Relaxed structures: amorphous Sb60Ge10Se30

A learned potential made each cell by melting and quenching, and DFT then relaxed it at 0 K.

A cell of the glass, with its volume free (10 Ge, 60 Sb and 30 Se atoms), relaxed in r2SCAN+rVV10:
100
Lattice="14.4034 0 0 0 14.4034 0 0 0 14.4034" pbc="T T T"
Ge 12.89 4.641 0.008
Sb 2.422 6.909 0.077
Sb 6.258 11.667 0.306
Sb 10.498 1.527 0.627
Se 10.518 5.022 0.64
Sb 2.052 10.618 0.689
Sb 6.636 0.223 0.757
Sb 6.7 3.898 1.115
Se 1.244 13.131 1.083
Sb 5.428 9.076 1.32
Se 0.111 6.926 1.457
Se 14.04 1.965 1.996
Se 11.956 13.082 2.163
Se 8.715 0.069 2.253
Sb 11.042 7.066 2.296
Sb 9.383 10.732 2.341
Se 14.393 9.968 2.416
Sb 5.116 1.79 2.632
Sb 1.822 3.278 2.715
Ge 14.071 12.278 2.698
Se 8.512 6.677 2.888
Se 3.789 11.424 2.876
Sb 7.422 8.953 3.602
Sb 0.768 5.902 3.732
Se 3.166 7.383 3.683
Sb 3.138 13.764 3.735
Se 12.149 5.146 3.833
Sb 9.371 3.106 4.041
Se 11.064 9.622 3.995
Sb 7.17 1.302 4.587
Sb 4.654 5.252 4.626
Se 0.344 13.044 4.919
Sb 8.475 12.476 5.124
Sb 5.336 10.874 5.244
Sb 11.21 13.409 5.308
Sb 2.043 2.015 5.57
Sb 13.657 2.82 5.923
Sb 8.347 5.149 5.883
Sb 0.59 10.604 5.89
Se 4.281 13.182 6.008
Sb 10.76 1.72 6.146
Sb 3.396 8.766 6.108
Se 13.832 7.455 6.217
Sb 9.079 9.833 6.153
Ge 12.317 5.459 6.274
Se 5.741 2.817 6.354
Sb 5.838 7.167 6.459
Sb 3.012 4.409 6.826
Se 10.252 6.656 6.855
Sb 12.305 9.938 7.077
Se 6.71 10.282 7.536
Sb 7.511 13.485 7.63
Ge 7.592 3.467 7.824
Sb 1.3 6.531 7.845
Se 11.7 12.626 7.798
Ge 8.84 1.368 7.99
Se 13.597 2.435 8.5
Sb 1.063 11.756 8.56
Sb 1.991 1.136 8.851
Ge 13.749 4.877 8.899
Sb 3.64 10.5 8.925
Se 4.577 0.405 9.031
Sb 4.838 6.372 9.14
Sb 9.531 12.519 9.422
Sb 7.444 7.702 9.481
Sb 13.855 9.585 9.52
Ge 6.407 4.287 9.819
Sb 11.71 6.853 9.926
Sb 5.302 12.557 10.127
Se 10.306 4.664 10.218
Sb 10.057 0.892 10.3
Se 10.123 8.945 10.348
Sb 2.502 3.314 10.793
Sb 11.84 10.86 11.117
Sb 1.544 13.647 11.065
Se 13.394 13.704 11.141
Se 0.22 4.61 11.205
Sb 5.312 2.356 11.353
Sb 8.165 5.574 11.382
Sb 3.882 9.515 11.669
Sb 1.043 7.41 11.928
Sb 6.71 9.081 11.852
Sb 7.64 0.644 11.956
Se 4.899 6.212 12.637
Ge 1.789 1.358 12.734
Sb 12.735 6.928 12.683
Se 0.68 10.148 12.724
Sb 8.382 11.25 12.795
Se 12.256 2.648 12.944
Sb 4.022 12.152 12.87
Sb 8.547 2.973 13.479
Ge 4.92 3.969 13.529
Se 10.4 13.82 13.455
Sb 12.501 9.654 13.696
Sb 12.955 13.238 13.885
Ge 14.002 1.364 14.014
Sb 7.049 7.228 14.196
Se 3.525 0.926 14.267
Sb 2.381 4.007 14.305
Sb 9.55 9.067 14.389

A cell of the glass, with its volume free (10 Ge, 60 Sb and 30 Se atoms), relaxed in r2SCAN+rVV10:
100
Lattice="14.4974 0 0 0 14.4974 0 0 0 14.4974" pbc="T T T"
Sb 2.602 10.259 0.03
Se 8.769 10.628 0.276
Sb 6.455 0.595 0.706
Sb 1.002 2.676 0.686
Ge 11.826 14.366 0.717
Sb 9.891 5.89 0.798
Se 9.903 1.252 1.081
Sb 3.724 14.21 1.086
Ge 6.346 6.898 1.496
Ge 13.79 0.942 1.826
Sb 4.302 4.566 1.906
Sb 14.137 5 1.96
Sb 6.38 11.183 1.956
Sb 1.578 7.177 2.141
Se 8.582 7.782 2.06
Sb 6.787 3.106 2.188
Sb 12.131 8.955 2.422
Se 11.421 12.634 2.383
Se 0.512 13.616 2.749
Se 7.073 13.571 2.792
Sb 2.682 2.418 2.998
Se 3.818 11.427 3.082
Sb 11.596 6.202 3.174
Se 0.102 9.099 3.207
Se 5.383 8.109 3.485
Sb 10.275 0.413 3.572
Se 12.476 1.968 3.559
Ge 13.358 12.321 4.129
Se 5.636 2.093 4.452
Sb 0.652 3.901 4.482
Sb 4.878 5.753 4.491
Sb 9.108 6.379 4.713
Sb 2.921 13.803 4.809
Se 9.434 2.859 4.943
Sb 2.075 6.406 4.889
Sb 3.286 9.812 4.99
Se 11.639 9.96 5.026
Sb 7.67 10.97 5.321
Sb 13.349 6.368 5.883
Se 12.53 13.985 5.893
Sb 9.567 8.904 6.076
Se 1.74 11.799 6.058
Se 1.609 1.175 6.253
Sb 7.417 1.81 6.291
Se 5.099 13.669 6.337
Ge 5.475 10.117 6.621
Sb 11.535 2.707 6.846
Sb 10.813 5.517 7.009
Sb 4.17 4.08 7.269
Sb 8.615 12.95 7.255
Sb 6.47 7.751 7.384
Sb 13.595 8.828 7.443
Se 6.74 3.988 7.777
Sb 0.586 4.894 7.794
Sb 13.074 12.411 7.873
Sb 4.319 12 8.171
Se 2.807 8.166 8.343
Sb 2.51 0.396 8.538
Se 9.687 1.856 8.531
Ge 4.466 6.455 8.573
Sb 11.106 8.025 8.73
Ge 10.602 12.494 9.007
Ge 0.641 7.296 9.078
Se 13.219 3.689 9.165
Sb 6.71 12.819 9.455
Sb 2.746 3.091 9.606
Sb 7.779 8.837 9.709
Sb 6.849 1.333 9.8
Sb 14.418 14.31 9.756
Sb 10.804 0.351 10.407
Sb 9.393 4.837 10.378
Sb 10.427 10.331 10.611
Ge 0.03 2.395 10.936
Ge 5.001 2.956 11.038
Sb 1.338 12.097 10.967
Sb 5.282 5.686 11.081
Sb 11.728 6.316 11.218
Se 13.067 10.537 11.254
Sb 6.202 10.626 11.341
Se 3.565 13.505 11.352
Sb 0.259 7.646 11.716
Sb 7.831 6.811 11.767
Sb 2.832 9.039 11.873
Sb 8.432 0.691 12.102
Se 0.894 5.138 12.434
Se 12.604 2.29 12.473
Sb 8.611 11.812 12.585
Sb 9.316 3.382 12.893
Sb 2.522 0.751 13.141
Se 11.693 13.361 13.082
Se 4.534 2.478 13.312
Sb 12.959 4.701 13.366
Sb 3.869 6.831 13.398
Sb 10.811 7.981 13.44
Sb 12.768 10.979 13.817
Sb 0.819 12.395 13.782
Se 7.131 4.373 13.864
Se 5.845 8.388 14.056
Sb 4.875 11.993 14.08
Se 13.235 7.988 14.468

A cell of the glass, with its volume free (10 Ge, 60 Sb and 30 Se atoms), relaxed in r2SCAN+rVV10:
100
Lattice="14.6323 0 0 0 14.6323 0 0 0 14.6323" pbc="T T T"
Se 14.54 14.603 0.155
Se 8.682 0.948 0.281
Sb 8.524 5.204 0.368
Sb 1.983 7.083 0.431
Ge 12.474 13.369 0.781
Sb 5.219 5.556 1.111
Sb 6.927 12.547 1.152
Se 4.06 9.873 1.281
Sb 12.817 5.241 1.393
Sb 1.29 3.04 1.85
Sb 12.81 9.62 1.95
Sb 7.018 7.993 2.148
Sb 9.948 8.409 2.109
Sb 1.226 9.336 2.084
Sb 6.143 2.975 2.226
Sb 1.263 13.365 2.171
Sb 3.239 0.925 2.371
Sb 10.684 2.052 2.641
Sb 2.733 5.401 2.679
Sb 4.762 11.805 2.838
Sb 8.701 4.157 3.03
Sb 9.795 12.382 3.038
Sb 13.249 13.849 3.34
Sb 13.113 7.226 3.541
Se 10.435 6.745 3.999
Se 7.172 0.415 4.173
Se 12.323 3.557 4.175
Sb 12.257 11.295 4.209
Sb 6.423 9.864 4.287
Sb 0.003 2.337 4.437
Sb 1.456 7.75 4.43
Sb 9.703 0.167 4.676
Sb 4.827 3.602 4.706
Sb 6.504 5.875 5.278
Sb 9.059 10.661 5.266
Se 2.726 1.111 5.626
Se 0.614 10.071 5.594
Sb 2.522 13.148 5.708
Sb 4.057 8.965 5.787
Sb 1.05 4.432 6.203
Se 4.95 12.671 6.327
Sb 6.269 1.679 6.359
Sb 8.185 3.857 6.533
Sb 14.037 13.296 6.485
Sb 13.195 9.046 6.894
Se 4.649 6.727 6.983
Sb 11.485 2.82 7.081
Sb 13.055 5.25 7.151
Sb 8.178 12.559 7.27
Sb 13.732 1.185 7.783
Sb 7.926 8.309 7.949
Sb 2.002 2.289 7.99
Sb 12.317 11.611 7.961
Sb 4.173 10.768 8.108
Se 1.524 13.076 8.126
Ge 6.777 10.634 8.515
Se 4.505 3.369 8.685
Sb 0.605 8.754 8.927
Se 9.93 5.529 9.279
Sb 7.823 3.895 9.407
Sb 10.207 8.973 9.525
Sb 9.729 11.877 9.638
Ge 11.184 2.357 9.7
Se 8.941 1.521 9.806
Ge 13.562 5.231 9.78
Sb 6.172 6.862 9.778
Se 5.817 14.42 9.878
Se 12.63 0.438 10.01
Se 4.352 8.692 10.157
Sb 14.141 11.145 10.199
Se 0.65 3.681 10.337
Ge 3.627 13.296 10.316
Ge 4.691 1.786 10.45
Se 14.008 7.359 10.74
Sb 7.198 11.333 11.041
Se 2.617 0.835 11.072
Sb 11.373 4.581 11.214
Se 3.344 5.899 11.672
Ge 8.573 9.15 11.655
Se 12.429 10.197 11.941
Se 7.411 7.107 12.11
Sb 0.331 13.351 12.235
Se 5.709 2.877 12.336
Se 10.685 13.627 12.279
Se 1.598 9.368 12.517
Se 4.302 12.007 12.558
Sb 3.945 8.147 12.843
Sb 0.742 3.274 13.03
Ge 12.578 12.339 13.03
Sb 9.196 2.982 13.276
Sb 3.63 4.044 13.466
Se 11.771 2.499 13.716
Sb 14.373 5.941 13.689
Ge 5.572 13.932 13.677
Se 9.4 9.971 13.761
Sb 2.057 11.578 13.836
Ge 10.918 0.298 14.259
Se 3.426 0.349 14.484
Sb 10.854 6.79 14.522
Sb 6.779 9.958 14.545

A cell of the glass, with its volume free (10 Ge, 60 Sb and 30 Se atoms), relaxed in r2SCAN+rVV10:
100
Lattice="14.5082 0 0 0 14.5082 0 0 0 14.5082" pbc="T T T"
Sb 9.198 2.523 0.246
Sb 1.43 5.039 0.403
Ge 10.754 6.184 0.431
Se 0.834 9.101 0.405
Sb 7.097 11.291 0.533
Se 6.136 0.114 0.737
Sb 8.485 8.778 0.65
Sb 11.457 0.836 0.949
Sb 13.411 3.601 0.937
Se 12.335 11.7 0.967
Sb 2.193 12.712 1.032
Sb 4.34 10.716 1.409
Sb 2.757 2.308 1.587
Se 12.73 5.956 2.006
Sb 9.741 13.278 2.07
Sb 13.561 9.682 2.179
Sb 7.932 1.09 2.421
Sb 5.151 3.72 2.367
Sb 8.724 5.544 2.653
Sb 6.762 7.72 2.686
Sb 3.94 14.393 2.695
Se 10.076 10.038 3.171
Sb 0.976 11.435 3.447
Sb 2.966 9.291 3.523
Sb 13.834 0.042 3.562
Se 13.794 2.693 3.616
Ge 1.562 4.114 3.747
Se 3.86 5.516 3.862
Se 10.231 2.576 3.981
Sb 6.433 12.112 3.967
Ge 11.356 13.565 4.133
Sb 10.796 6.718 4.335
Sb 6.008 1.98 4.527
Sb 7.941 9.582 4.608
Se 2.55 0.107 4.972
Se 14.115 7.847 4.96
Sb 7.403 4.441 5.078
Sb 11.437 11.168 5.372
Ge 2.253 2.433 5.486
Sb 4.208 11.056 5.458
Sb 9.957 0.65 5.69
Sb 0.145 5.439 5.786
Sb 11.551 4.321 5.897
Ge 13.949 0.226 6.28
Sb 4.943 5.468 6.283
Se 9.067 7.344 6.287
Se 5.369 8.834 6.339
Sb 7.151 13.242 6.551
Sb 1.192 9.143 6.771
Se 4.2 3.025 6.859
Se 0.557 2.152 7.18
Sb 8.922 3.717 7.331
Sb 9.241 11.324 7.285
Se 11.861 0.629 7.46
Se 0.471 12.929 7.487
Sb 11.262 8.326 7.635
Sb 2.055 6.533 7.771
Ge 12.918 11.699 7.874
Se 12.111 5.876 8.146
Sb 6.591 9.26 8.639
Se 13.93 9.56 8.656
Sb 5.528 12.003 8.692
Se 3.35 0.227 8.771
Sb 7.106 1.472 8.821
Ge 3.072 10.626 8.885
Sb 7.759 5.669 9.131
Ge 10.007 12.948 9.399
Sb 11.145 3.121 9.704
Sb 14.495 6.434 9.839
Sb 5.737 3.754 10.033
Se 10.235 8.726 9.97
Se 4.39 8.817 10.018
Se 12.181 12.336 10.132
Ge 5.295 14.347 10.174
Sb 0.771 3.612 10.255
Sb 9.409 0.917 10.447
Sb 1.681 14.027 10.641
Se 8.405 11.883 10.929
Se 2.064 11.462 10.959
Se 13.162 2.396 11.22
Sb 11.467 6.825 11.322
Sb 9.379 4.791 11.391
Sb 3.687 5.847 11.479
Se 1.666 7.625 11.68
Ge 2.102 3.989 12.541
Sb 5.846 10.276 12.499
Sb 3.892 13.931 12.525
Sb 7.345 7.746 12.623
Sb 11.694 14.317 12.768
Sb 6.412 3.726 12.887
Sb 7.764 0.603 13.075
Sb 9.309 12.657 13.271
Sb 3.927 2.214 13.384
Se 11.705 4.503 13.424
Se 11.148 8.212 13.515
Sb 13.841 12.588 13.534
Sb 14.362 7.069 13.59
Se 3.826 9.262 13.822
Sb 5.177 6.317 13.869
Se 0.369 0.256 14.459

A cell of the glass, with its volume free (10 Ge, 60 Sb and 30 Se atoms), relaxed in r2SCAN+rVV10:
100
Lattice="14.4536 0 0 0 14.4536 0 0 0 14.4536" pbc="T T T"
Sb 4.789 1.612 0.186
Sb 13.521 10.316 0.198
Ge 13.034 7.654 0.263
Sb 7.714 2.201 0.426
Sb 2.609 6.946 0.445
Sb 10.364 7.859 0.499
Se 6.697 7.089 0.616
Sb 7.166 12.292 0.707
Sb 11.42 4.039 0.974
Ge 5.021 9.078 1.014
Sb 3.109 11.592 1.103
Sb 10.789 10.59 1.226
Se 1.044 4.035 1.918
Sb 13.528 2.34 2.03
Ge 4.715 13.661 1.965
Sb 10.084 1.574 2.099
Sb 4.508 3.828 2.085
Se 14.191 7.412 2.349
Se 6.826 10.243 2.3
Sb 0.853 12.901 2.447
Sb 9.008 13.088 2.808
Se 2.546 0.48 2.884
Se 6.97 4.127 2.986
Ge 9.61 7.221 3.02
Sb 6.861 6.73 3.301
Sb 3.407 6.788 3.329
Se 10.668 5.137 3.371
Sb 11.233 9.414 3.804
Sb 7.038 0.459 3.908
Sb 0.11 9.899 3.962
Se 13.405 2.87 4.569
Sb 2.945 9.356 4.599
Se 5.305 12.937 4.569
Sb 13.516 5.936 4.775
Sb 9.503 11.275 5.191
Sb 14.292 14.167 5.187
Sb 10.802 1.951 5.263
Sb 1.9 5.349 5.327
Se 11.718 13.879 5.286
Sb 3.254 14.354 5.463
Sb 7.865 8.977 5.629
Se 4.389 2.186 5.822
Se 0.741 11.811 5.876
Se 13.711 8.417 5.985
Se 8.371 0.717 6.116
Se 5.86 5.542 6.221
Se 9.464 4.798 6.363
Sb 1.926 7.805 6.863
Sb 5.574 9.979 6.978
Sb 12.422 11.311 7.423
Se 13.173 5.594 7.591
Sb 0.203 2.752 7.748
Sb 9.652 8.061 7.709
Ge 7.572 5.001 7.849
Se 0.345 0.043 7.873
Sb 4.924 7.358 7.904
Se 11.461 2.039 7.989
Ge 11.176 4.376 8.015
Sb 8.214 12.287 7.986
Sb 3.19 2.967 8.056
Se 4.004 13.058 8.24
Ge 6.737 0.896 8.261
Se 14.164 9.906 8.787
Sb 10.277 10.472 9.131
Se 6.996 3.208 9.274
Sb 12.625 13.618 9.355
Sb 7.559 7.138 9.478
Sb 6.796 10.379 9.63
Se 8.555 14.229 9.609
Sb 2.974 0.543 9.65
Se 3.124 9.715 9.747
Se 10.508 5.058 10.192
Se 0.323 3.154 10.329
Sb 4.494 11.807 10.539
Sb 0.044 11.745 10.589
Se 2.725 5.919 10.714
Se 5.284 0.759 10.965
Sb 0.5 7.24 11.03
Sb 9.675 2.719 11.133
Sb 11.608 8.446 11.132
Ge 14.025 1.058 11.411
Sb 4.139 8.104 11.595
Sb 10.715 12.516 11.753
Sb 5.968 4.963 11.983
Sb 4.09 2.789 12.079
Ge 12.581 10.692 12.191
Sb 9.024 8.294 12.435
Sb 8.277 11.135 12.554
Sb 12.014 2.258 12.869
Sb 13.341 5.693 12.891
Sb 1.762 9.003 12.976
Sb 2.129 12.627 13.026
Se 8.347 0.27 13.224
Sb 8.533 4.419 13.208
Se 5.259 10.29 13.342
Sb 1.633 1.079 13.42
Sb 1.395 4.49 13.833
Sb 10.888 14.352 14.116
Ge 4.923 5.573 14.42
Sb 14.172 13.6 14.366

A cell of the glass, with its volume free (10 Ge, 60 Sb and 30 Se atoms), relaxed in r2SCAN+rVV10:
100
Lattice="14.5314 0 0 0 14.5314 0 0 0 14.5314" pbc="T T T"
Sb 4.927 2.495 0.001
Se 3.54 13.868 0.076
Se 2.189 5.177 0.198
Sb 14.524 6.537 0.218
Sb 6.154 10.713 0.719
Se 5.723 4.824 0.775
Ge 5.749 13.386 0.94
Se 12.644 12.585 0.97
Se 12.265 8.906 1.221
Sb 0.956 2.719 1.311
Sb 1.773 11.076 1.416
Sb 8.276 2.004 1.765
Sb 10.482 5.799 1.929
Sb 3.829 7.542 2.01
Ge 11.533 10.941 2.182
Se 9.173 11.004 2.187
Se 8.064 7.053 2.309
Se 10.44 0.701 2.401
Se 3.334 2.609 2.479
Se 14.474 0.512 2.596
Sb 1.186 8.515 2.648
Sb 13.313 4.227 2.68
Se 5.781 14.337 3.151
Se 3.549 11.551 3.363
Sb 3.213 0.1 3.49
Sb 5.246 9.58 3.596
Se 9.781 4.257 4.004
Sb 12.944 1.825 4.215
Sb 9.002 13.783 4.164
Ge 7.792 5.741 4.321
Sb 3.318 5.883 4.335
Sb 8.545 9.444 4.253
Se 12.515 11.051 4.357
Sb 5.642 4.231 4.861
Sb 13.74 6.028 4.893
Sb 11.347 8.824 5.006
Sb 1.702 9.805 5.268
Sb 7.959 1.668 5.519
Se 0.626 2.176 5.763
Sb 4.012 8.213 5.875
Sb 11.205 13.754 6.049
Se 7.993 11.367 6.105
Sb 3.647 1.208 6.214
Se 8.156 7.125 6.185
Sb 11.165 5.441 6.264
Sb 1.039 4.585 6.566
Se 6.084 0.359 6.846
Sb 0.104 8.36 7.194
Ge 10.04 11.725 7.346
Sb 0.287 12.811 7.259
Sb 4.075 11.3 7.386
Sb 11.779 2.821 7.522
Sb 5.931 5.466 7.509
Se 11.189 9.603 7.478
Sb 9.639 0.986 7.738
Ge 2.801 13.618 7.727
Se 7.964 4.031 8.247
Sb 2.447 7.287 8.52
Se 12.319 6.499 8.601
Se 4.289 3.656 8.709
Sb 6.763 9.068 8.781
Sb 6.568 11.933 8.769
Sb 13.261 0.196 8.934
Ge 14.137 4.885 8.973
Sb 0.106 10.574 9.119
Sb 6.31 2.317 9.495
Sb 0.811 2.012 9.553
Sb 2.919 9.935 9.651
Se 9.656 12.035 9.661
Ge 2.467 0.02 9.998
Sb 9.443 9.067 9.988
Sb 11.545 4.224 10.059
Sb 9.294 6.04 10.839
Sb 1.259 5.91 10.872
Sb 12.579 8.706 11.248
Se 4.204 1.08 11.255
Se 5.102 6.585 11.416
Sb 5.705 9.11 11.447
Sb 5.939 12.962 11.448
Sb 1.394 12.591 11.462
Sb 12.207 13.867 11.572
Se 11.007 1.726 11.755
Se 6.716 3.214 12.183
Sb 0.465 2.345 12.366
Sb 3.132 3.459 12.436
Sb 0.686 8.265 12.464
Se 8.37 9.199 12.502
Se 12.038 10.871 12.529
Sb 13.038 5.015 12.736
Ge 3.687 12.264 12.78
Sb 7.01 5.665 13.03
Sb 10.936 7.003 12.998
Ge 7.516 11.461 13.033
Sb 0.014 14.226 13.316
Se 9.271 12.909 13.745
Sb 7.482 0.325 13.966
Sb 3.658 9.891 14.041
Sb 11.91 2.69 14.065
Ge 13.624 10.57 14.38
Sb 9.415 3.962 14.528
